Relaxed structures: Fm-3m Pt(111) on I4/mcm Ta5Ge3(101)

8 cells of Pt(111) on 1 of Ta5Ge3(101), with [21-3] along [1-1-1]; the film is strained by +4.5% and +1.6% in the plane and −3.7% along its normal. The learned potential PET-MAD placed the film on the substrate, for up to three pairs of terminations. DFT then relaxed up to 6 Å on each side of the interface, with the rest of the substrate held and the rest of the film rigid, and the same atoms of each slab alone.

The interface (18 Ge, 48 Pt and 30 Ta atoms), relaxed in r2SCAN+rVV10:
96
Lattice="7.5759 0 0 0.8725 7.5255 0 0 0 38.4" pbc="T T F"
Ge 3.168 0.622 6.531
Ge 4.812 4.164 6.737
Ta 0.569 0.57 6.843
Ta 6.141 6.508 6.938
Ge 0.971 5.353 7.098
Ta 2.313 3.03 7.221
Ta 5.354 1.666 7.708
Ta 3.363 6.031 8.181
Ge 7.702 2.324 8.826
Ta 6.409 4.652 9.006
Ge 4.01 3.542 9.134
Ta 8.183 7.232 9.096
Ta 2.557 1.222 9.313
Ge 5.467 7.077 9.569
Ta 1.547 4.332 9.875
Ta 5.487 1.854 10.644
Ge 2.388 6.609 11.029
Ta 4.496 5.013 11.301
Ge 3.061 2.738 11.432
Ta 7.31 6.481 11.428
Ta 0.621 1.561 11.55
Ge 6.842 3.845 11.809
Ta 3.613 0.206 12.23
Ta 1.622 4.457 12.914
Ge 5.969 0.818 13.335
Ta 4.614 3.102 13.595
Ge 2.181 1.943 13.717
Ta 6.405 5.706 13.717
Ta 1.622 7.185 13.84
Ge 3.736 5.564 14.142
Ta 7.353 2.776 14.462
Ta 3.766 0.327 15.175
Ge 0.627 5.104 15.584
Ta 2.721 3.45 15.889
Ta 6.512 0.08 16.111
Ge 1.38 1.122 16.057
Ta 5.532 4.915 16.096
Ge 5.066 2.337 16.34
Ta 2.702 6.185 16.923
Ta 7.469 2.926 17.209
Ge 5.069 6.846 17.77
Ta 2.869 1.583 18.367
Ge 0.46 0.416 18.487
Ge 2.025 4.155 18.451
Ta 7.347 5.812 18.479
Ta 4.779 4.002 18.597
Ta 5.591 1.254 18.833
Pt 7.465 3.368 19.654
Ta 3.068 6.237 19.951
Pt 2.996 3.395 20.664
Pt 3.761 0.55 20.811
Pt 1.184 1.226 20.752
Pt 5.415 5.382 20.754
Pt 7.257 7.451 20.9
Pt 1.028 5.288 21.023
Pt 5.555 2.609 21.107
Pt 7.516 2.619 22.969
Pt 4.081 6.413 22.994
Pt 2.621 1.731 23.079
Pt 6.827 5.468 23.12
Pt 1.44 7.272 23.05
Pt 5.315 0.814 23.183
Pt 4.667 3.717 23.23
Pt 2.06 4.46 23.21
Pt 2.15 0.13 25.284
Pt 7.005 1.055 25.282
Pt 4.236 2.028 25.33
Pt 1.505 2.912 25.309
Pt 6.416 3.861 25.296
Pt 0.893 5.792 25.311
Pt 5.746 6.721 25.313
Pt 3.636 4.907 25.362
Pt 3.779 0.439 27.477
Pt 1.047 1.379 27.477
Pt 5.891 2.32 27.477
Pt 3.159 3.261 27.477
Pt 8.003 4.202 27.477
Pt 5.271 5.142 27.477
Pt 2.539 6.083 27.477
Pt 7.383 7.024 27.477
Pt 5.405 0.742 29.639
Pt 2.674 1.682 29.639
Pt 7.517 2.623 29.639
Pt 4.786 3.564 29.639
Pt 2.054 4.504 29.639
Pt 6.898 5.445 29.639
Pt 4.166 6.386 29.639
Pt 1.434 7.327 29.639
Pt 2.188 0.104 31.839
Pt 7.032 1.044 31.839
Pt 4.3 1.985 31.839
Pt 1.568 2.926 31.839
Pt 6.412 3.866 31.839
Pt 3.68 4.807 31.839
Pt 0.948 5.748 31.839
Pt 5.792 6.689 31.839

The slab of I4/mcm Ta5Ge3(101) alone (18 Ge and 30 Ta atoms), relaxed in r2SCAN+rVV10:
48
Lattice="7.5759 0 0 0.8725 7.5255 0 0 0 25.92" pbc="T T F"
Ge 3.168 0.622 6.504
Ge 4.812 4.164 6.71
Ta 0.569 0.57 6.816
Ta 6.141 6.508 6.912
Ge 0.971 5.353 7.071
Ta 2.313 3.03 7.195
Ta 5.354 1.666 7.682
Ta 3.363 6.031 8.154
Ge 7.702 2.324 8.8
Ta 6.409 4.652 8.979
Ge 4.01 3.542 9.107
Ta 8.183 7.232 9.069
Ta 2.557 1.222 9.287
Ge 5.467 7.077 9.542
Ta 1.547 4.332 9.848
Ta 5.487 1.854 10.617
Ge 2.388 6.609 11.002
Ta 4.496 5.013 11.274
Ge 3.061 2.738 11.405
Ta 7.31 6.481 11.402
Ta 0.621 1.561 11.523
Ge 6.842 3.845 11.782
Ta 3.613 0.206 12.203
Ta 1.622 4.457 12.888
Ge 5.969 0.818 13.309
Ta 4.614 3.102 13.568
Ge 2.181 1.943 13.691
Ta 6.405 5.706 13.691
Ta 1.622 7.185 13.813
Ge 3.753 5.592 14.075
Ta 7.321 2.794 14.469
Ta 3.744 0.359 15.175
Ge 0.609 5.074 15.579
Ta 2.736 3.468 15.799
Ge 1.269 1.177 15.988
Ta 5.52 4.942 16.041
Ta 6.479 0.047 16.192
Ge 5.116 2.349 16.274
Ta 2.704 6.235 16.789
Ta 7.471 2.92 17.443
Ge 5.144 6.774 17.906
Ta 2.892 1.594 17.97
Ta 7.574 5.725 18.247
Ta 4.646 3.988 18.372
Ge 0.475 0.518 18.709
Ge 2.005 4.001 18.703
Ta 5.586 1.345 18.782
Ta 3.038 6.267 19.377

The strained slab of Fm-3m Pt(111) alone (48 Pt atoms), relaxed in r2SCAN+rVV10:
48
Lattice="7.5759 0 0 0.8725 7.5255 0 0 0 24" pbc="T T F"
Pt 3.778 0.448 6.585
Pt 1.043 1.391 6.586
Pt 5.882 2.338 6.586
Pt 3.154 3.277 6.586
Pt 8.002 4.211 6.585
Pt 5.266 5.154 6.585
Pt 2.531 6.1 6.586
Pt 7.377 7.039 6.586
Pt 5.401 0.746 8.779
Pt 2.671 1.685 8.777
Pt 7.514 2.626 8.778
Pt 4.781 3.569 8.78
Pt 2.049 4.508 8.779
Pt 6.894 5.448 8.777
Pt 4.162 6.39 8.778
Pt 1.429 7.331 8.78
Pt 2.183 0.103 10.928
Pt 7.027 1.044 10.928
Pt 4.295 1.985 10.928
Pt 1.564 2.924 10.928
Pt 6.408 3.866 10.928
Pt 3.675 4.807 10.928
Pt 0.943 5.747 10.928
Pt 5.788 6.687 10.928
Pt 3.82 0.392 13.084
Pt 1.088 1.332 13.084
Pt 5.932 2.273 13.084
Pt 3.2 3.214 13.084
Pt 8.044 4.154 13.084
Pt 5.312 5.095 13.084
Pt 2.58 6.036 13.084
Pt 7.424 6.976 13.084
Pt 5.446 0.695 15.247
Pt 2.714 1.635 15.247
Pt 7.558 2.576 15.247
Pt 4.826 3.517 15.247
Pt 2.094 4.457 15.247
Pt 6.938 5.398 15.247
Pt 4.206 6.339 15.247
Pt 1.475 7.279 15.247
Pt 2.229 0.057 17.447
Pt 7.073 0.997 17.447
Pt 4.341 1.938 17.447
Pt 1.609 2.879 17.447
Pt 6.453 3.819 17.447
Pt 3.721 4.76 17.447
Pt 0.989 5.701 17.447
Pt 5.833 6.641 17.447

The interface (18 Ge, 48 Pt and 30 Ta atoms), relaxed in r2SCAN+rVV10:
96
Lattice="7.5759 0 0 0.8725 7.5255 0 0 0 38.4" pbc="T T F"
Ta 7.163 3.506 6.705
Ge 4.681 4.25 6.662
Ge 3.163 0.595 6.786
Ta 0.526 0.767 6.977
Ge 1.169 5.558 6.99
Ta 6.257 6.411 7.132
Ta 2.31 3.112 7.425
Ta 5.314 1.737 7.899
Ta 3.375 5.975 8.443
Ge 7.685 2.306 9.1
Ta 6.348 4.605 9.175
Ta 8.169 7.21 9.239
Ge 3.99 3.524 9.336
Ta 2.521 1.191 9.527
Ge 5.48 7.088 9.759
Ta 1.528 4.317 10.127
Ta 5.488 1.855 10.865
Ge 2.373 6.611 11.211
Ta 4.485 5.004 11.517
Ge 3.054 2.72 11.64
Ta 7.278 6.483 11.64
Ta 0.621 1.561 11.762
Ge 6.842 3.845 12.021
Ta 3.613 0.206 12.443
Ta 1.622 4.457 13.127
Ge 5.969 0.818 13.548
Ta 4.614 3.102 13.807
Ge 2.181 1.943 13.93
Ta 6.405 5.706 13.93
Ta 1.632 7.19 14.056
Ge 3.756 5.589 14.287
Ta 7.335 2.763 14.723
Ta 3.762 0.343 15.398
Ge 0.586 5.032 15.818
Ta 2.763 3.465 16.09
Ge 1.325 1.191 16.245
Ta 5.495 4.921 16.269
Ta 6.508 0.023 16.363
Ge 5.153 2.339 16.524
Ta 2.706 6.217 16.847
Ta 7.524 2.885 17.714
Ge 4.905 6.761 18.079
Ta 2.781 1.615 18.444
Ta 7.299 5.619 18.547
Ge 0.55 0.212 18.728
Ta 4.661 3.995 18.672
Ge 2.036 4.325 18.704
Ta 5.599 1.135 18.91
Pt 6.476 3.608 20.485
Pt 1.461 2.728 20.642
Pt 5.694 6.414 20.566
Pt 2.203 0.045 20.735
Pt 4.102 2.117 20.764
Pt 3.445 4.8 20.845
Pt 7.038 0.812 20.94
Pt 0.852 5.622 20.883
Pt 5.238 5.025 22.943
Pt 3.796 0.333 22.952
Pt 5.854 2.247 22.97
Pt 7.958 4.047 23.012
Pt 1.068 1.306 23.064
Pt 3.097 3.183 23.066
Pt 2.508 6.051 23.086
Pt 7.309 6.88 23.062
Pt 5.37 0.651 25.192
Pt 2.68 1.577 25.229
Pt 7.48 2.522 25.208
Pt 4.772 3.472 25.197
Pt 2.008 4.423 25.236
Pt 6.851 5.331 25.206
Pt 4.166 6.29 25.207
Pt 1.394 7.243 25.235
Pt 7.013 0.932 27.375
Pt 4.282 1.873 27.375
Pt 1.55 2.814 27.375
Pt 6.394 3.754 27.375
Pt 3.662 4.695 27.375
Pt 0.93 5.636 27.375
Pt 5.774 6.577 27.375
Pt 3.042 7.517 27.375
Pt 3.796 0.294 29.537
Pt 1.064 1.235 29.537
Pt 5.908 2.176 29.537
Pt 3.176 3.117 29.537
Pt 8.02 4.057 29.537
Pt 5.288 4.998 29.537
Pt 2.556 5.939 29.537
Pt 7.4 6.879 29.537
Pt 5.422 0.597 31.737
Pt 2.69 1.538 31.737
Pt 7.534 2.479 31.737
Pt 4.803 3.419 31.737
Pt 2.071 4.36 31.737
Pt 6.915 5.301 31.737
Pt 4.183 6.241 31.737
Pt 1.451 7.182 31.737

The slab of I4/mcm Ta5Ge3(101) alone (18 Ge and 30 Ta atoms), relaxed in r2SCAN+rVV10:
48
Lattice="7.5759 0 0 0.8725 7.5255 0 0 0 25.6" pbc="T T F"
Ta 7.163 3.506 6.725
Ge 4.681 4.25 6.682
Ge 3.163 0.595 6.807
Ta 0.526 0.767 6.998
Ge 1.169 5.558 7.01
Ta 6.257 6.411 7.152
Ta 2.31 3.112 7.446
Ta 5.314 1.737 7.919
Ta 3.375 5.975 8.464
Ge 7.685 2.306 9.12
Ta 6.348 4.605 9.196
Ta 8.169 7.21 9.259
Ge 3.99 3.524 9.357
Ta 2.521 1.191 9.548
Ge 5.48 7.088 9.78
Ta 1.528 4.317 10.148
Ta 5.488 1.855 10.885
Ge 2.373 6.611 11.232
Ta 4.485 5.004 11.537
Ge 3.054 2.72 11.66
Ta 7.278 6.483 11.66
Ta 0.621 1.561 11.783
Ge 6.842 3.845 12.042
Ta 3.613 0.206 12.463
Ta 1.622 4.457 13.147
Ge 5.969 0.818 13.568
Ta 4.614 3.102 13.828
Ge 2.181 1.943 13.95
Ta 6.405 5.706 13.95
Ta 1.638 7.192 14.065
Ge 3.746 5.59 14.365
Ta 7.33 2.814 14.726
Ta 3.708 0.354 15.485
Ge 0.621 5.101 15.828
Ta 2.734 3.476 16.069
Ge 1.255 1.175 16.245
Ta 5.519 4.978 16.337
Ta 6.474 0.058 16.426
Ge 5.143 2.371 16.484
Ta 2.699 6.251 17.124
Ta 7.493 2.952 17.681
Ta 2.902 1.686 18.19
Ge 4.985 6.741 18.324
Ta 7.445 5.765 18.462
Ta 4.704 3.914 18.624
Ge 2.071 4.149 18.77
Ge 0.534 0.429 18.858
Ta 5.635 1.244 18.899

The interface (18 Ge, 48 Pt and 30 Ta atoms), relaxed in r2SCAN+rVV10:
96
Lattice="7.5759 0 0 0.8725 7.5255 0 0 0 40.32" pbc="T T F"
Ta 3.309 5.873 7.368
Ge 4.755 3.852 7.768
Ge 3.346 0.684 7.861
Ta 7.198 3.397 8.143
Ta 0.748 0.693 8.47
Ta 6.06 6.332 8.53
Ge 1.056 5.489 8.748
Ta 2.396 3.045 8.806
Ta 5.337 1.665 9.327
Ta 3.461 5.962 9.981
Ge 7.689 2.296 10.539
Ta 6.361 4.606 10.642
Ta 8.175 7.228 10.737
Ge 4.022 3.493 10.752
Ta 2.527 1.202 10.974
Ge 5.517 7.12 11.189
Ta 1.523 4.329 11.518
Ta 5.494 1.858 12.328
Ge 2.372 6.612 12.696
Ta 4.485 5.004 12.955
Ge 3.054 2.72 13.078
Ta 7.278 6.483 13.078
Ta 0.621 1.561 13.201
Ge 6.842 3.845 13.46
Ta 3.613 0.206 13.881
Ta 1.622 4.457 14.565
Ge 5.969 0.818 14.986
Ta 4.61 3.094 15.247
Ge 2.168 1.929 15.363
Ta 6.387 5.697 15.382
Ta 1.628 7.192 15.512
Ge 3.743 5.585 15.743
Ta 7.328 2.8 16.183
Ta 3.72 0.344 16.851
Ge 0.636 5.069 17.224
Ta 2.756 3.449 17.468
Ge 1.244 1.214 17.726
Ta 5.507 4.902 17.702
Ta 7.321 7.516 17.773
Ge 5.143 2.303 18.005
Ta 2.761 6.185 18.405
Ta 7.322 2.748 19.494
Ge 5.102 6.887 19.456
Ta 2.845 1.599 19.789
Ta 7.339 5.602 19.925
Ge 0.44 0.175 20.034
Ta 4.608 4.082 20.041
Ge 1.968 4.166 19.98
Pt 2.869 6.021 21.612
Pt 4.053 0.406 21.806
Pt 5.955 2.399 21.793
Pt 1.084 1.5 21.928
Pt 3.227 3.142 22.043
Pt 0.519 4.197 22.057
Pt 5.54 5.244 22.084
Pt 7.584 7.095 22.097
Pt 5.504 0.789 24.189
Pt 2.799 1.649 24.215
Pt 7.627 2.596 24.244
Pt 4.919 3.578 24.225
Pt 2.211 4.535 24.21
Pt 4.279 6.414 24.178
Pt 1.64 7.324 24.214
Pt 7.096 5.463 24.319
Pt 2.331 0.116 26.422
Pt 7.149 1.034 26.411
Pt 4.428 1.996 26.409
Pt 1.706 2.933 26.407
Pt 6.548 3.867 26.427
Pt 3.825 4.832 26.41
Pt 1.118 5.763 26.443
Pt 5.913 6.712 26.405
Pt 3.959 0.407 28.578
Pt 1.227 1.347 28.578
Pt 6.071 2.288 28.578
Pt 3.339 3.229 28.578
Pt 0.607 4.169 28.578
Pt 5.451 5.11 28.578
Pt 2.719 6.051 28.578
Pt 7.563 6.992 28.578
Pt 5.585 0.71 30.74
Pt 2.853 1.65 30.74
Pt 7.697 2.591 30.74
Pt 4.965 3.532 30.74
Pt 2.233 4.472 30.74
Pt 7.077 5.413 30.74
Pt 4.345 6.354 30.74
Pt 1.614 7.294 30.74
Pt 2.368 0.072 32.94
Pt 7.212 1.012 32.94
Pt 4.48 1.953 32.94
Pt 1.748 2.894 32.94
Pt 6.592 3.834 32.94
Pt 3.86 4.775 32.94
Pt 1.128 5.716 32.94
Pt 5.972 6.656 32.94

The slab of I4/mcm Ta5Ge3(101) alone (18 Ge and 30 Ta atoms), relaxed in r2SCAN+rVV10:
48
Lattice="7.5759 0 0 0.8725 7.5255 0 0 0 25.92" pbc="T T F"
Ta 3.309 5.873 6.5
Ge 4.755 3.852 6.9
Ge 3.346 0.684 6.993
Ta 7.198 3.397 7.275
Ta 0.748 0.693 7.601
Ta 6.06 6.332 7.662
Ta 2.396 3.045 7.939
Ge 1.056 5.489 7.88
Ta 5.337 1.665 8.459
Ta 3.461 5.962 9.113
Ge 7.689 2.296 9.671
Ta 6.361 4.606 9.774
Ge 4.022 3.493 9.884
Ta 8.175 7.228 9.869
Ta 2.527 1.202 10.106
Ge 5.517 7.12 10.321
Ta 1.523 4.329 10.65
Ta 5.494 1.858 11.46
Ge 2.372 6.612 11.828
Ta 4.485 5.004 12.087
Ge 3.054 2.72 12.21
Ta 7.278 6.483 12.21
Ta 0.621 1.561 12.333
Ge 6.842 3.845 12.592
Ta 3.613 0.206 13.013
Ta 1.622 4.457 13.697
Ge 5.969 0.818 14.118
Ta 4.603 3.11 14.358
Ge 2.179 1.92 14.51
Ta 6.375 5.701 14.511
Ta 1.62 7.184 14.64
Ge 3.725 5.576 14.903
Ta 7.332 2.798 15.294
Ta 3.724 0.313 16.026
Ge 0.639 5.093 16.368
Ta 2.711 3.429 16.643
Ge 1.25 1.121 16.822
Ta 5.509 4.922 16.829
Ta 7.303 7.517 16.924
Ge 5.104 2.32 17.113
Ta 2.756 6.178 17.709
Ta 7.453 2.964 18.202
Ta 2.908 1.599 18.715
Ge 5.168 6.779 18.751
Ta 7.569 5.638 19.011
Ta 4.747 4.075 19.138
Ge 0.404 0.464 19.24
Ge 2.114 4.034 19.35
